Relaxed point defects in Li2SrGeO4 (P3121)

Each is one defect in a periodic cell, named by the atoms that it adds and removes. Nearby atoms may have rearranged, and its site needn't be the most stable one. Unless it was free, the lattice is the bulk crystal's, which may come from another functional.

One interstitial Li atom (Ge3Li7O12Sr3, net moment 1 μB), relaxed in r2SCAN with the lattice free:
25
Lattice="2.6193 -4.4498 0.0132 0.0024 -8.8979 -0.0287 -0.1398 17.7553 -12.6305" pbc="T T T"
O 0.956 6.784 -11.821
Li 1.777 8.525 -11.579
Ge 1.672 5.369 -10.824
O 0.857 12.653 -10.462
O 0.811 9.516 -10.293
Li 0.204 7.541 -10.153
Li 0.54 11.144 -9.397
O 1.27 6.263 -9.218
Sr 2.222 0.165 -8.328
O 1.092 2.402 -7.666
Li 1.836 6.292 -7.279
O 0.972 -1.053 -6.382
Ge 1.826 3.213 -6.279
O 1.098 4.826 -6.219
Li 1.898 0.305 -5.271
O 1.488 2.199 -4.881
Sr 1.429 -2.608 -4.178
O 2.408 -0.234 -3.499
Li 1.253 -5.987 -3.143
O 0.306 -1.455 -2.106
Ge 1.354 -0.022 -2.096
O 0.307 1.413 -2.142
Li 1.247 -2.943 -1.02
O 2.423 -8.725 -0.733
Sr 1.404 -6.305 -0.097
